Relaxed structures: In0.125Al0.875As0.125P0.0625Sb0.8125/In0.3125Al0.3125Ga0.375As0.5Sb0.5 on InAs(001)

Each layer is strained to the substrate's lattice, and an alloy is one quasirandom cell.

Bulk In0.125Al0.875As0.125P0.0625Sb0.8125, strained in its (001) plane (14 Al, 2 As, 2 In, 1 P and 13 Sb atoms), relaxed in r2SCAN+rVV10:
32
Lattice="8.6069 0 0 0 8.6069 0 0 0 12.2285" pbc="T T T"
Al 8.602 4.195 0.66
Al 0.082 0.083 0.754
Al 4.329 4.29 0.777
Al 4.209 0.014 0.865
Sb 2.11 4.357 2.211
As 2.105 8.575 2.219
Sb 6.493 0.047 2.301
Sb 6.52 4.249 2.292
Al 2.101 6.563 3.683
In 2.02 2.087 3.835
Al 6.492 6.448 3.774
Al 6.631 2.152 3.934
Sb 4.274 6.391 5.239
Sb 4.382 2.217 5.32
Sb 0.018 6.475 5.335
P 8.542 2.143 5.396
Al 8.586 0.151 6.762
Al 8.598 4.161 6.751
Al 4.294 4.303 6.903
In 4.311 8.6 6.936
Sb 2.096 4.253 8.391
Sb 6.496 4.267 8.416
Sb 2.008 0.043 8.464
Sb 6.592 0.036 8.488
Al 2.107 6.437 9.915
Al 6.496 6.454 9.943
Al 2.035 2.164 10.045
Al 6.574 2.15 10.072
As 0.019 2.13 11.514
Sb 4.288 2.129 11.486
Sb 0.005 6.456 11.506
Sb 4.296 6.476 11.468

A superlattice of the two layers (27 Al, 15 As, 9 Ga, 12 In, 2 P and 31 Sb atoms), relaxed in r2SCAN:
96
Lattice="8.6069 0 0 0 8.6069 0 0 0 36.1996" pbc="T T T"
Al 8.564 4.282 0.705
Al 4.342 4.362 0.715
Al 4.214 8.551 0.848
Al 0.102 8.596 0.926
Sb 2.131 4.356 2.189
Sb 6.479 4.279 2.321
As 2.164 8.549 2.292
Sb 6.457 0.019 2.362
Al 2.134 6.528 3.722
In 2.045 2.101 3.847
Al 6.467 6.441 3.844
Al 6.617 2.158 3.942
Sb 4.269 6.377 5.314
P 8.545 2.144 5.392
Sb 4.388 2.22 5.357
Sb 0.028 6.467 5.352
Al 8.592 0.152 6.771
Al 8.602 4.155 6.761
Al 4.298 4.29 6.949
In 4.309 8.605 6.978
Sb 2.092 4.25 8.409
Sb 6.507 4.265 8.432
Sb 2.001 0.048 8.494
Sb 6.604 0.039 8.511
Al 2.11 6.431 9.931
Al 6.503 6.447 9.955
Al 2.036 2.174 10.066
Al 6.583 2.161 10.089
Sb 4.294 2.141 11.499
As 0.024 2.158 11.528
Sb 0.009 6.437 11.517
Sb 4.304 6.47 11.483
Al 0.085 0.089 12.938
Al 0.004 4.2 12.941
Al 4.328 4.291 13.036
Al 4.221 0.019 13.089
As 2.09 8.579 14.393
Sb 6.525 0.063 14.495
Sb 2.123 4.364 14.5
Sb 6.514 4.246 14.565
Al 2.091 6.624 15.908
Al 6.512 6.486 15.984
In 2 2.038 16.059
Al 6.661 2.123 16.183
Sb 4.289 6.591 17.416
Sb 4.378 2.054 17.507
Sb 0.013 6.482 17.572
P 8.562 2.115 17.659
Al 0.063 4.158 18.978
In 4.228 4.333 19.036
Ga 4.331 0.011 19.094
Ga 8.575 0.111 19.054
As 2.159 0.013 20.336
As 2.031 4.299 20.447
As 6.438 0.074 20.466
Sb 6.542 4.218 20.595
In 2.167 2.117 21.906
In 2.167 6.5 21.927
Ga 6.424 1.99 22.024
In 6.394 6.595 22.091
Sb 8.554 1.992 23.566
Sb 4.345 2.121 23.636
As 4.236 6.494 23.615
Sb 0.035 6.566 23.689
Al 4.299 4.44 25.018
Ga 4.207 8.496 25.115
In 8.588 4.243 25.175
Ga 0.115 0.013 25.271
As 2.194 8.572 26.628
Sb 6.434 8.568 26.619
Sb 2.278 4.321 26.727
Sb 6.312 4.343 26.745
Al 2.275 1.995 28.047
Ga 6.326 2.105 28.138
Al 2.163 6.596 28.159
Al 6.456 6.504 28.272
As 4.268 2.006 29.496
Sb 0.018 2.139 29.518
As 4.288 6.602 29.505
As 0.024 6.507 29.555
In 4.23 4.298 30.844
Al 0.094 4.431 30.946
Ga 4.305 0.006 30.955
Ga 8.6 8.54 31.016
As 6.42 0.046 32.342
As 2.18 8.574 32.279
As 2.093 4.361 32.355
Sb 6.513 4.245 32.453
In 2.132 2.137 33.763
Ga 6.455 1.997 33.864
In 2.252 6.494 33.909
In 6.325 6.591 33.982
Sb 4.349 2.109 35.454
Sb 8.547 2.061 35.468
Sb 0.005 6.515 35.537
As 4.274 6.497 35.634
